Relaxed point defects in Ca2Ga2GeO7 (P21)

Each is one defect in a periodic cell, named by the atoms that it adds and removes. Nearby atoms may have rearranged, and its site needn't be the most stable one. Unless it was free, the lattice is the bulk crystal's, which may come from another functional.

Ca in place of one Ga atom (Ca17Ga15Ge8O56, charge -1), loosely relaxed in r2SCAN:
96
Lattice="0.096 -7.8786 -7.9035 -0.096 -7.8786 7.9035 -10.2696 0 -7.7809" pbc="T T T"
Ca -10.182 -7.74 -12.551
O -8.694 -9.577 -12.542
Ge -7.9 -9.291 -10.959
O -6.17 -9.192 -10.874
Ca -10.223 -4.031 -10.851
O -3.634 -7.892 -10.512
O -8.78 -7.792 -10.529
O -8.689 -10.454 -9.887
Ga -7.64 -6.499 -9.885
O -8.743 -5.15 -9.298
Ga -7.877 -11.65 -8.688
O -6.084 -11.686 -8.714
O -6.56 -7.156 -8.584
Ca -5.184 -9.192 -8.496
Ga -7.739 -3.791 -8.496
Ca -4.973 -5.445 -7.503
Ca -10.164 -13.288 -7.396
O -8.974 -11.278 -7.293
Ca -10.096 -5.522 -7.273
O -3.542 -11.274 -7.131
O -4.076 -7.571 -7.06
O -9.349 -15.537 -6.997
Ga -7.406 -7.613 -7.008
Ga -2.304 -7.587 -7.04
O -9.182 -7.861 -6.798
O -8.48 -3.886 -6.814
O -1.444 -9.13 -6.471
O -6.344 -8.979 -6.453
O -1.474 -6.282 -5.998
O -6.665 -6.177 -6.037
O -6.698 -14.528 -5.925
Ga -2.535 -10.465 -5.855
Ca -7.836 -10.354 -5.751
Ga -7.665 -2.663 -5.737
O -6.436 -11.935 -5.233
O -1.531 -11.751 -4.966
O -4.006 -13.464 -4.81
Ge -7.419 -13.333 -4.818
Ca -5.136 -7.82 -4.769
O -9.162 -13.359 -4.745
Ge -7.531 -5.408 -4.705
Ge -2.32 -5.407 -4.706
O -1.62 -3.779 -4.723
O -9.257 -5.597 -4.629
O -4.045 -5.519 -4.636
O -3.704 -9.877 -4.544
O -6.865 -3.769 -4.483
O -9.083 -10.247 -3.961
O -6.59 -13.814 -3.296
O -6.592 -6.152 -3.348
O -1.385 -6.038 -3.305
Ca -5.181 -11.81 -3.176
Ca 0.017 -11.933 -3.146
O -6.343 -9.473 -3.092
Ge -2.809 -9.361 -3.079
O -1.077 -9.372 -3.137
Ge -2.859 -1.51 -3.056
Ca -5.175 -4.204 -2.899
Ge -8.059 -9.447 -2.779
O -8.849 -7.853 -2.763
O -3.646 -7.816 -2.803
Ga -2.573 -14.461 -2.022
Ga -7.746 -6.611 -1.978
Ga -2.517 -6.628 -1.957
O -3.621 -2.655 -1.936
O -3.617 -10.336 -1.828
O -3.698 -13.102 -1.567
O -8.857 -5.28 -1.455
O -3.625 -5.333 -1.288
O -8.564 -10.064 -1.186
O -1.002 -11.692 -1.05
O -6.078 -11.656 -0.919
Ga -2.769 -11.667 -0.845
Ga -2.708 -3.805 -0.762
O -0.916 -3.755 -0.815
O -1.482 -15.045 -0.687
O -6.726 -7.359 -0.686
O -1.432 -7.409 -0.723
Ca -0.046 -9.454 -0.587
Ca -5.347 -9.257 -0.64
Ca -0.219 -1.299 -0.627
O -3.537 -11.525 0.824
Ga -7.668 -7.833 0.838
Ga -2.426 -7.77 0.8
Ca -5.131 -5.316 0.752
O -4.209 -7.734 0.854
O -6.692 -9.349 1.323
O -1.486 -9.275 1.371
O -1.558 -6.457 1.831
Ga -2.629 -10.524 2.041
Ge -2.372 -5.478 3.064
Ca -0.068 -7.89 3.239
Ca -5.199 -7.848 3.219
O -3.73 -9.679 3.266
O -1.516 -6.1 4.51
O -1.228 -9.261 4.973

Ca in place of one Ge atom (Ca17Ga16Ge7O56, charge -2), loosely relaxed in r2SCAN:
96
Lattice="0.096 -7.8786 -7.9035 -0.096 -7.8786 7.9035 -10.2696 0 -7.7809" pbc="T T T"
Ca -10.207 -7.814 -12.534
O -8.778 -9.844 -12.393
Ca -10.205 -11.862 -10.884
Ge -7.896 -9.355 -10.905
O -6.167 -9.274 -10.939
Ca -10.181 -3.868 -10.809
O -8.75 -7.824 -10.609
Ga -7.613 -6.568 -9.88
O -8.616 -10.352 -9.623
O -8.761 -13.07 -9.323
O -8.75 -5.31 -9.233
Ga -7.778 -11.684 -8.619
O -6.547 -7.292 -8.576
Ga -7.853 -3.826 -8.534
Ca -5.189 -9.364 -8.37
Ca -5.054 -5.494 -7.544
Ca -10.163 -13.303 -7.304
O -3.604 -11.07 -7.235
Ca -10.226 -5.457 -7.201
O -8.636 -11.575 -7.019
O -9.314 -7.698 -6.983
Ga -7.53 -7.681 -7.043
Ga -2.361 -7.611 -6.991
O -9.355 -15.515 -6.924
O -4.149 -7.681 -6.944
O -8.386 -3.963 -6.764
O -6.717 -9.259 -6.501
O -1.445 -9.071 -6.326
O -6.726 -14.189 -6.047
O -6.659 -6.378 -5.996
O -1.51 -6.286 -5.973
Ga -2.429 -10.548 -5.923
Ga -7.924 -10.462 -5.775
Ga -7.661 -2.663 -5.71
O -4.028 -13.349 -4.976
Ge -7.536 -5.447 -4.763
Ge -7.51 -13.25 -4.736
O -6.829 -11.607 -4.724
Ge -2.28 -5.37 -4.665
O -1.634 -3.72 -4.696
O -9.232 -13.403 -4.644
O -9.142 -9.923 -4.582
Ca -5.079 -7.743 -4.557
O -9.255 -5.604 -4.606
O -6.762 -3.847 -4.584
Ca -10.244 -7.956 -4.54
O -4.006 -5.497 -4.511
O -3.364 -10.435 -4.316
O -6.574 -13.917 -3.348
O -1.536 -13.602 -3.318
O -6.692 -6.206 -3.332
O -1.272 -5.891 -3.27
O -3.212 -7.787 -3.181
Ca -5.093 -11.657 -3.126
Ge -2.924 -1.422 -3.134
Ca -7.727 -9.465 -2.955
Ge -2.674 -9.46 -3
O -0.924 -9.539 -3.038
O -5.588 -9.355 -2.979
Ca -5.192 -4.194 -2.944
O -3.726 -15.634 -2.74
O -9.182 -7.828 -2.527
Ga -2.62 -14.346 -2.025
Ga -7.945 -6.65 -2.007
Ga -2.453 -6.549 -2.019
O -3.68 -2.581 -2.024
O -3.721 -12.976 -1.525
O -3.31 -10.063 -1.453
O -8.91 -10.422 -1.447
O -3.652 -5.315 -1.362
O -0.908 -11.725 -0.901
O -6.155 -11.602 -0.894
O -1.001 -3.82 -0.872
Ca -0.059 -1.047 -0.945
O -6.091 -3.809 -0.819
Ga -2.768 -3.731 -0.846
O -1.604 -15.02 -0.67
Ga -2.683 -11.646 -0.7
Ca -0.14 -9.276 -0.675
O -6.835 -7.423 -0.744
O -1.495 -7.288 -0.68
Ca -5.352 -9.261 -0.647
Ca -5.027 -5.401 0.598
Ga -2.509 -7.83 0.78
O -4.292 -7.662 0.788
O -3.557 -11.706 0.928
Ga -7.667 -7.692 0.87
O -1.632 -9.411 1.127
O -6.75 -9.187 1.508
Ga -2.691 -10.554 2.044
O -1.638 -6.774 2.045
O -1.423 -4.109 2.35
Ge -2.38 -5.474 2.99
O -3.779 -9.585 3.182
Ca -5.286 -7.758 3.181
O -1.3 -9.226 4.878

Ca in place of one Ge atom (Ca17Ga16Ge7O56, charge -1, atomic moments summing to 0.8 μB), loosely relaxed in r2SCAN:
96
Lattice="0.096 -7.8786 -7.9035 -0.096 -7.8786 7.9035 -10.2696 0 -7.7809" pbc="T T T"
Ca -10.207 -7.807 -12.539
O -8.796 -9.863 -12.375
Ca -10.192 -11.864 -10.887
Ge -7.901 -9.365 -10.898
O -6.17 -9.292 -10.902
Ca -10.185 -3.896 -10.827
O -8.747 -7.825 -10.629
Ga -7.608 -6.578 -9.894
O -8.632 -10.359 -9.617
O -8.727 -13.086 -9.289
O -8.738 -5.314 -9.251
Ga -7.764 -11.671 -8.611
O -6.549 -7.299 -8.582
Ga -7.869 -3.817 -8.567
Ca -5.191 -9.342 -8.423
Ca -5.062 -5.458 -7.546
Ca -10.131 -13.276 -7.28
O -3.575 -11.109 -7.231
Ca -10.199 -5.441 -7.193
O -8.601 -11.531 -7
O -9.311 -7.701 -6.986
Ga -7.53 -7.669 -7.045
O -4.14 -7.642 -6.98
Ga -2.347 -7.601 -7.024
O -9.346 -15.51 -6.915
O -8.406 -3.906 -6.809
O -6.663 -9.192 -6.417
O -1.455 -9.05 -6.316
O -6.646 -1.306 -6.328
O -6.726 -14.152 -6.078
O -6.679 -6.327 -6.025
O -1.52 -6.242 -6.034
Ga -2.422 -10.54 -5.923
Ga -7.877 -10.433 -5.749
Ga -7.683 -2.676 -5.693
O -4.005 -13.334 -4.923
Ca -5.069 -7.672 -4.764
O -9.222 -13.374 -4.651
Ge -7.498 -13.227 -4.745
O -6.791 -11.589 -4.687
Ge -7.535 -5.465 -4.724
Ge -2.305 -5.382 -4.7
O -1.661 -3.734 -4.683
O -9.258 -5.593 -4.615
O -4.035 -5.511 -4.588
O -6.783 -3.858 -4.567
O -9.079 -9.902 -4.535
Ca -10.24 -7.964 -4.545
O -3.421 -10.39 -4.355
O -6.561 -13.933 -3.37
O -1.518 -13.616 -3.302
O -6.68 -6.25 -3.329
O -1.338 -6.006 -3.323
Ca -5.017 -11.82 -3.137
O -3.416 -7.851 -3.095
Ge -2.921 -1.43 -3.127
Ge -2.69 -9.47 -3.023
O -0.951 -9.492 -3.042
O -5.535 -9.318 -3.033
Ca -5.183 -4.169 -2.951
Ca -7.711 -9.44 -2.89
O -3.735 -15.646 -2.727
O -9.163 -7.832 -2.54
Ga -2.609 -14.371 -2.025
Ga -7.925 -6.671 -1.976
Ga -2.521 -6.592 -2.029
O -3.668 -2.582 -2.005
O -3.414 -10.157 -1.551
O -3.713 -13.016 -1.487
O -8.937 -10.431 -1.493
O -3.672 -5.314 -1.385
O -6.175 -11.544 -0.972
O -0.914 -11.705 -0.888
O -0.988 -3.867 -0.888
Ga -2.752 -3.753 -0.856
Ca -0.06 -1.058 -0.941
O -6.854 -7.579 -0.764
O -6.08 -3.795 -0.818
O -1.58 -15.053 -0.694
Ga -2.688 -11.648 -0.699
Ca -0.134 -9.267 -0.663
O -1.537 -7.334 -0.712
Ca -5.312 -9.345 -0.424
Ca -4.997 -5.358 0.621
Ga -2.497 -7.809 0.8
O -4.284 -7.654 0.837
O -3.632 -11.588 0.894
Ga -7.659 -7.702 0.889
O -1.62 -9.394 1.157
O -1.61 -6.72 2.017
Ga -2.692 -10.539 2.058
O -1.396 -4.06 2.432
Ge -2.351 -5.455 3.007
O -3.798 -9.602 3.201
Ca -5.29 -7.763 3.207
O -1.296 -9.231 4.868

Ga in place of one O atom (Ca16Ga17Ge8O55, charge +1), loosely relaxed in r2SCAN:
96
Lattice="0.096 -7.8786 -7.9035 -0.096 -7.8786 7.9035 -10.2696 0 -7.7809" pbc="T T T"
Ca -10.192 -7.869 -12.579
O -8.615 -9.578 -12.38
O -6.184 -9.329 -10.765
Ge -7.916 -9.215 -10.763
O -8.744 -7.673 -10.279
O -8.724 -10.42 -9.72
Ga -7.491 -6.24 -9.722
Ga -7.701 -3.976 -8.752
Ga -7.804 -11.693 -8.669
Ga -10.032 -6.762 -8.601
Ca -5.191 -9.309 -8.484
O -6.459 -7.243 -8.549
Ca -4.99 -5.452 -7.375
Ca -10.164 -13.421 -7.294
O -9.273 -7.93 -7.163
O -8.74 -11.344 -7.085
Ga -7.466 -7.725 -7.092
Ga -2.322 -7.742 -7.098
O -8.503 -3.338 -7.138
O -9.278 -15.597 -6.97
O -4.104 -7.733 -6.997
O -1.402 -9.256 -6.55
O -6.58 -9.234 -6.492
O -6.732 -14.116 -6.086
O -1.5 -6.489 -5.978
O -6.753 -6.417 -5.97
Ga -2.582 -10.485 -5.882
Ga -7.724 -10.489 -5.819
Ga -7.602 -2.51 -5.763
O -1.475 -11.779 -5.084
O -1.542 -3.894 -5.027
O -4.043 -13.357 -4.806
Ca -5.133 -7.897 -4.753
O -4.062 -5.477 -4.773
Ge -2.328 -5.472 -4.781
O -6.706 -3.824 -4.834
Ge -7.515 -13.313 -4.713
O -6.825 -11.675 -4.734
O -9.237 -5.41 -4.697
Ge -7.492 -5.407 -4.716
O -9.251 -13.41 -4.648
O -8.866 -9.703 -4.582
O -3.723 -9.983 -4.535
O -3.761 -2 -4.537
O -6.554 -14.036 -3.386
O -1.036 -9.51 -3.294
O -6.64 -6.02 -3.274
O -1.414 -5.919 -3.293
Ca -0.072 -3.875 -3.22
Ca -0.019 -11.874 -3.076
Ca -5.134 -11.743 -3.098
Ge -2.755 -9.396 -3.13
O -6.26 -9.319 -3.092
Ca -5.171 -3.977 -3.051
Ge -2.841 -1.501 -3.087
Ge -7.987 -9.423 -3.038
O -3.543 -7.808 -3.013
O -3.628 -15.699 -2.804
O -8.893 -7.94 -2.574
Ga -2.554 -14.432 -2.017
Ga -2.546 -6.641 -2.022
O -8.742 -10.596 -1.936
Ga -7.744 -6.636 -1.927
O -3.598 -2.544 -1.871
O -3.538 -10.317 -1.836
O -3.706 -13.136 -1.46
O -8.855 -5.298 -1.345
O -3.569 -5.317 -1.343
O -1.012 -11.804 -0.88
O -1.579 -7.769 -0.872
O -0.913 -3.568 -0.864
Ga -2.802 -11.668 -0.796
O -6.014 -11.507 -0.847
O -6.121 -3.807 -0.844
Ga -2.692 -3.766 -0.794
Ca -0.028 -1.321 -0.766
O -1.485 -15.153 -0.729
O -6.655 -7.38 -0.681
Ca -5.271 -9.329 -0.462
Ca -0.08 -9.808 -0.26
Ca -5.027 -5.435 0.546
O -3.693 -11.307 0.763
Ga -2.406 -7.774 0.822
O -3.636 -3.491 0.761
Ga -7.583 -7.665 0.888
O -4.179 -7.684 0.91
Ca -0.064 -4.526 1.096
O -1.517 -9.231 1.546
O -6.58 -9.074 1.579
O -1.554 -6.399 1.771
Ga -2.72 -10.523 2.069
Ge -2.414 -5.469 3.043
Ca -0.09 -7.859 3.194
Ca -5.254 -7.804 3.237
O -1.523 -6.011 4.505
O -1.196 -9.393 4.769

Ga in place of one O atom (Ca16Ga17Ge8O55, charge +3), loosely relaxed in r2SCAN:
96
Lattice="0.096 -7.8786 -7.9035 -0.096 -7.8786 7.9035 -10.2696 0 -7.7809" pbc="T T T"
O -8.661 -9.377 -12.537
Ge -7.872 -9.383 -10.929
O -6.14 -9.343 -10.8
O -3.472 -7.964 -10.432
O -8.757 -7.958 -10.271
O -8.688 -10.618 -9.939
Ga -7.629 -6.56 -9.819
O -8.767 -5.236 -9.302
O -8.907 -13.29 -9.079
Ga -7.962 -11.674 -8.616
Ca -5.041 -8.893 -8.627
O -6.483 -7.149 -8.553
Ga -7.788 -3.789 -8.638
Ca -10.156 -5.562 -7.359
Ca -4.897 -5.385 -7.39
O -3.884 -7.536 -7.211
O -8.617 -11.034 -7.056
Ga -2.13 -7.753 -7.08
O -8.817 -3.463 -7.098
O -9.24 -7.691 -6.972
Ga -7.454 -7.609 -7.039
O -1.427 -9.4 -6.682
O -6.431 -9.054 -6.448
O -6.73 -6.158 -6.11
O -6.833 -14.384 -6.013
O -1.338 -6.497 -5.965
Ga -2.602 -10.575 -5.877
Ga -7.825 -2.572 -5.837
Ga -7.541 -10.312 -5.725
O -6.689 -11.74 -4.921
O -4.029 -5.475 -4.858
Ge -7.493 -13.314 -4.771
Ge -2.304 -5.481 -4.829
Ge -7.57 -5.385 -4.766
O -9.242 -13.312 -4.692
O -1.743 -11.702 -4.672
O -3.632 -9.594 -4.73
Ca -10.265 -7.803 -4.714
Ca -5.142 -7.776 -4.668
O -9.292 -5.53 -4.661
O -6.966 -3.713 -4.669
O -4.074 -13.583 -4.596
O -8.707 -9.555 -4.486
O -3.669 -2.063 -4.433
Ca 0.012 -7.685 -4.308
O -6.54 -6.11 -3.485
O -6.652 -13.963 -3.339
O -1.46 -5.975 -3.325
Ge -2.831 -9.361 -3.155
Ca -0.074 -11.983 -3.076
Ca -5.154 -3.996 -3.141
Ca -0.005 -4.024 -3.085
Ca -5.166 -11.988 -3.039
O -6.239 -9.318 -2.963
O -1.093 -9.284 -3.043
Ge -7.964 -9.231 -2.886
Ge -2.791 -1.642 -2.931
O -3.681 -7.857 -2.742
O -8.766 -7.67 -2.423
Ga -2.444 -14.508 -1.959
O -3.597 -10.509 -2.048
Ga -2.584 -6.618 -1.972
O -8.771 -10.411 -1.826
Ga -7.252 -6.21 -1.823
O -3.679 -2.625 -1.732
O -3.489 -13.166 -1.353
O -3.799 -5.371 -1.447
O -6.456 -4.506 -1.133
O -6.112 -11.701 -0.88
O -1.076 -4.067 -0.92
Ga -2.695 -11.574 -0.826
O -0.901 -11.503 -0.808
O -1.134 -15.206 -0.75
Ca -0.032 -9.18 -0.724
O -1.501 -7.331 -0.695
Ga -9.615 -7.153 -0.743
Ga -2.862 -3.963 -0.723
Ca -5.227 -9.375 -0.575
O -6.472 -7.331 -0.648
Ca -0.202 -2.086 -0.525
Ca -5.091 -5.68 0.568
O -3.658 -11.157 0.697
Ga -7.685 -7.762 0.708
Ga -2.406 -7.714 0.876
O -3.639 -3.796 0.924
O -4.183 -7.825 1.023
Ca -0.068 -12.489 1.099
O -6.794 -9.279 1.254
O -1.453 -9.164 1.55
O -1.612 -6.319 1.844
Ga -2.681 -10.431 2.049
O -1.583 -11.791 2.773
Ge -2.454 -5.489 3.159
Ca -5.209 -7.897 3.252
O -1.466 -6.159 4.532
O -1.156 -9.632 5.028

Ga in place of one O atom (Ca16Ga17Ge8O55, charge -1), loosely relaxed in r2SCAN:
96
Lattice="0.096 -7.8786 -7.9035 -0.096 -7.8786 7.9035 -10.2696 0 -7.7809" pbc="T T T"
Ca -10.132 -8.257 -12.677
O -8.082 -7.965 -11.555
Ge -7.745 -9.624 -11.055
O -3.551 -7.916 -10.559
Ga -7.746 -6.839 -10.036
O -8.584 -10.265 -9.629
O -8.769 -13.106 -9.297
O -6.598 -7.769 -8.876
Ga -9.625 -6.229 -8.763
Ga -7.789 -11.671 -8.631
Ga -8.065 -4.083 -8.581
Ca -5.094 -9.487 -8.365
Ga -7.457 -7.806 -7.257
O -9.276 -7.656 -7.269
Ca -5 -5.222 -7.221
O -8.781 -2.894 -7.243
O -8.75 -11.265 -7.09
O -3.677 -11.137 -7.05
Ca -10.269 -13.231 -7.046
O -4.088 -7.694 -6.998
O -9.306 -15.486 -6.88
Ga -2.297 -7.708 -6.943
O -1.374 -9.256 -6.455
O -6.558 -9.241 -6.485
O -6.694 -6.566 -6.087
O -6.675 -14.194 -5.878
Ga -7.616 -2.644 -5.89
Ga -7.708 -10.469 -5.815
Ga -2.644 -10.397 -5.736
O -1.435 -6.654 -5.645
O -6.593 -4.053 -5.278
O -1.589 -11.771 -4.977
Ge -7.485 -5.544 -4.868
O -4.094 -5.422 -4.931
O -6.678 -11.626 -4.843
Ca -5.025 -7.838 -4.79
O -9.225 -5.56 -4.775
O -4.1 -13.389 -4.735
O -9.205 -13.11 -4.733
Ge -2.363 -5.489 -4.659
Ge -7.471 -13.212 -4.632
O -8.822 -9.624 -4.576
O -3.659 -2.093 -4.514
O -3.547 -9.581 -4.387
O -8.827 -2.547 -4.44
Ca -0.055 -3.582 -3.662
O -6.676 -6.039 -3.346
O -2.839 -7.305 -3.195
Ca -5.14 -4.013 -3.225
O -6.122 -1.947 -3.177
O -6.635 -13.666 -3.127
O -0.907 -9.553 -3.102
O -1.758 -4.966 -3.076
Ca -0.019 -11.829 -3.035
Ge -7.973 -9.453 -2.974
O -6.24 -9.327 -2.956
Ge -2.836 -1.585 -3.017
Ca -5.266 -11.705 -2.913
Ge -2.582 -9.052 -2.862
O -8.866 -7.993 -2.424
O -8.743 -10.804 -2.114
Ga -2.611 -14.429 -1.923
O -3.626 -10.179 -1.895
Ga -7.746 -6.595 -1.898
O -3.611 -2.72 -1.886
Ga -1.78 -6.385 -1.749
O -3.707 -13.035 -1.424
O -1.02 -11.662 -0.851
Ga -2.807 -11.502 -0.852
O -1.996 -8.205 -0.941
O -6.102 -3.935 -0.839
O -6.332 -11.614 -0.68
O -3.153 -5.569 -0.715
Ca -0.016 -1.293 -0.667
O -1.516 -15.04 -0.586
O -6.671 -7.267 -0.578
Ga -2.716 -3.783 -0.627
O -0.998 -3.334 -0.597
Ca -0.113 -9.518 -0.46
Ca -5.33 -9.36 -0.341
O -3.783 -11.068 0.67
Ca -5.014 -5.476 0.677
Ga -2.508 -7.743 0.784
Ga -7.615 -7.609 0.99
O -4.266 -7.783 1.129
Ca -0.128 -4.367 1.2
O -1.474 -9.135 1.599
O -6.678 -9.084 1.653
O -1.625 -6.387 1.798
Ga -2.658 -10.491 1.99
O -1.615 -11.945 2.397
Ca -0.105 -7.789 3.108
Ge -2.471 -5.498 3.107
Ca -5.28 -7.918 3.268
O -1.573 -6.052 4.563
O -1.194 -9.365 4.777

Ga in place of one O atom (Ca16Ga17Ge8O55, charge -3), loosely relaxed in r2SCAN:
96
Lattice="0.096 -7.8786 -7.9035 -0.096 -7.8786 7.9035 -10.2696 0 -7.7809" pbc="T T T"
Ca -10.091 -8.185 -12.625
O -8.063 -7.903 -11.461
Ge -7.727 -9.545 -10.925
O -3.532 -7.876 -10.621
Ga -7.564 -6.642 -10.092
O -8.531 -10.227 -9.493
O -6.438 -7.522 -8.856
Ga -7.748 -11.748 -8.616
Ga -9.29 -6.105 -8.64
Ga -8.062 -3.976 -8.569
Ca -5.132 -9.375 -8.39
Ga -7.688 -7.647 -7.371
Ca -5.055 -5.332 -7.306
O -3.678 -11.015 -7.093
O -8.818 -2.922 -7.096
O -8.643 -11.565 -7.036
O -4.045 -7.665 -7.018
Ga -2.268 -7.708 -6.917
O -9.351 -15.47 -6.838
O -6.502 -9.177 -6.604
O -9.055 -8.733 -6.624
O -1.372 -9.257 -6.392
O -6.638 -1.16 -6.188
O -6.724 -6.592 -6.057
O -6.701 -14.11 -6.041
Ga -7.879 -10.227 -5.984
Ga -7.652 -2.609 -5.777
Ga -2.619 -10.434 -5.714
O -1.43 -6.659 -5.608
O -1.557 -4.122 -5.298
O -6.593 -4.009 -5.243
O -1.517 -11.832 -5.076
O -6.665 -11.496 -5.039
O -4.119 -5.328 -4.957
Ca -5.129 -8.014 -4.915
Ge -7.476 -5.527 -4.872
O -4.024 -13.341 -4.829
Ge -7.456 -13.055 -4.799
O -9.214 -5.456 -4.765
O -9.192 -13.198 -4.675
O -3.721 -2.039 -4.565
Ge -2.459 -5.658 -4.525
O -8.908 -10.076 -4.395
O -3.621 -9.892 -4.309
O -8.817 -2.472 -4.302
O -3.183 -7.417 -3.569
O -6.504 -13.607 -3.364
Ca -0.023 -3.739 -3.396
O -6.636 -5.967 -3.347
Ca -5.178 -3.983 -3.26
Ca -5.179 -11.572 -3.145
O -0.973 -9.486 -3.137
O -6.104 -1.88 -3.082
Ge -2.86 -1.569 -3.081
Ca 0.01 -11.846 -3.049
Ge -7.994 -9.445 -2.997
O -6.257 -9.363 -3.04
O -1.768 -5.184 -2.964
Ge -2.659 -8.982 -2.92
O -8.828 -7.859 -2.88
Ga -7.782 -6.596 -2.021
Ga -2.613 -14.409 -1.913
O -3.607 -2.713 -1.937
O -8.821 -10.427 -1.787
O -3.616 -10.034 -1.78
O -3.709 -12.997 -1.486
O -8.865 -5.219 -1.493
Ga -1.386 -6.193 -1.41
O -1.97 -7.987 -1.07
Ga -2.839 -11.473 -0.851
O -6.06 -4.012 -0.905
O -1.044 -11.633 -0.838
O -6.331 -11.569 -0.703
O -6.896 -7.521 -0.717
O -0.964 -3.329 -0.655
O -1.53 -15.069 -0.591
Ga -2.704 -3.683 -0.628
Ca -0.004 -1.305 -0.578
Ca -0.163 -9.484 -0.494
O -2.922 -5.513 -0.471
Ca -5.419 -9.416 -0.327
O -3.837 -11.175 0.68
Ga -2.6 -7.763 0.71
Ca -4.942 -5.318 0.738
Ca -0.037 -13.176 0.879
O -4.359 -7.719 1.041
Ga -7.659 -7.596 0.956
Ca -0.105 -4.48 1.172
O -1.652 -9.247 1.413
O -1.59 -6.572 1.863
Ga -2.716 -10.629 2.019
Ca -0.052 -8.09 2.99
Ge -2.393 -5.556 3.091
Ca -5.328 -7.811 3.247
O -1.568 -5.976 4.614
O -1.222 -9.422 4.711

Ga in place of one O atom (Ca16Ga17Ge8O55, charge +2, atomic moments summing to 0.6 μB), loosely relaxed in r2SCAN:
96
Lattice="0.096 -7.8786 -7.9035 -0.096 -7.8786 7.9035 -10.2696 0 -7.7809" pbc="T T T"
O -8.67 -9.427 -12.539
Ge -7.88 -9.357 -10.935
O -6.15 -9.346 -10.792
O -3.549 -7.963 -10.552
O -8.773 -7.908 -10.337
O -8.693 -10.541 -9.887
Ga -7.639 -6.54 -9.83
O -8.775 -5.234 -9.275
Ga -7.919 -11.663 -8.636
Ca -5.063 -8.903 -8.631
O -6.511 -7.157 -8.556
Ga -7.787 -3.785 -8.646
Ca -4.91 -5.39 -7.383
Ca -10.134 -5.523 -7.326
O -8.609 -11.038 -7.069
Ga -2.19 -7.771 -7.092
O -3.959 -7.572 -7.14
O -8.747 -3.436 -7.08
O -9.255 -7.684 -6.975
Ga -7.469 -7.612 -7.034
O -1.41 -9.375 -6.606
O -6.454 -9.063 -6.455
O -6.726 -6.181 -6.089
O -6.814 -14.379 -6.01
O -1.389 -6.489 -5.997
Ga -2.591 -10.575 -5.863
Ga -7.735 -2.554 -5.826
Ga -7.568 -10.308 -5.716
O -6.702 -11.73 -4.922
Ge -7.486 -13.318 -4.776
O -4.039 -5.47 -4.843
Ge -2.313 -5.482 -4.829
O -4.083 -13.559 -4.654
O -9.237 -13.318 -4.683
O -1.721 -11.709 -4.677
O -3.67 -9.657 -4.698
Ca -10.286 -7.806 -4.668
Ca -5.145 -7.791 -4.695
O -9.293 -5.55 -4.681
Ge -7.567 -5.405 -4.741
O -6.958 -3.744 -4.634
O -8.714 -9.533 -4.471
O -3.691 -2.12 -4.451
Ca 0.009 -7.705 -4.394
O -6.538 -6.146 -3.469
O -6.644 -13.922 -3.323
O -1.446 -5.986 -3.338
Ca -0.033 -11.977 -3.085
Ca -5.179 -11.95 -3.055
Ge -2.828 -9.374 -3.149
O -1.091 -9.288 -3.067
Ca -5.143 -4.008 -3.127
Ca -0.009 -4.011 -3.081
Ge -2.807 -1.632 -2.968
O -6.256 -9.326 -2.946
Ge -7.983 -9.21 -2.855
O -3.67 -7.855 -2.762
O -8.798 -7.688 -2.339
Ga -2.511 -14.549 -1.994
O -3.592 -10.502 -2.018
Ga -2.567 -6.624 -1.983
O -8.786 -10.44 -1.843
Ga -7.256 -6.242 -1.801
O -3.66 -2.595 -1.729
O -3.527 -13.186 -1.369
O -3.747 -5.353 -1.449
O -8.918 -5.324 -1.379
O -6.397 -4.499 -1.103
O -6.108 -11.69 -0.873
O -1.037 -3.995 -0.896
O -1.333 -15.42 -0.827
Ga -2.691 -11.616 -0.834
O -0.899 -11.525 -0.823
Ca -0.025 -9.19 -0.725
O -1.478 -7.337 -0.712
Ga -2.827 -3.931 -0.726
Ca -5.205 -9.371 -0.551
O -6.47 -7.352 -0.616
Ga -9.722 -6.954 -0.61
Ca -0.171 -1.973 -0.523
Ca -5.078 -5.67 0.581
O -3.636 -11.202 0.701
Ga -7.68 -7.854 0.754
Ga -2.372 -7.713 0.863
O -3.624 -3.766 0.91
O -4.147 -7.815 0.99
Ca -0.061 -12.476 1.121
O -6.581 -9.263 1.444
O -1.449 -9.173 1.547
O -1.602 -6.31 1.834
Ga -2.67 -10.448 2.047
O -1.581 -11.794 2.792
Ge -2.457 -5.486 3.148
Ca -5.227 -7.954 3.174
O -1.494 -6.163 4.53
O -1.172 -9.627 4.923
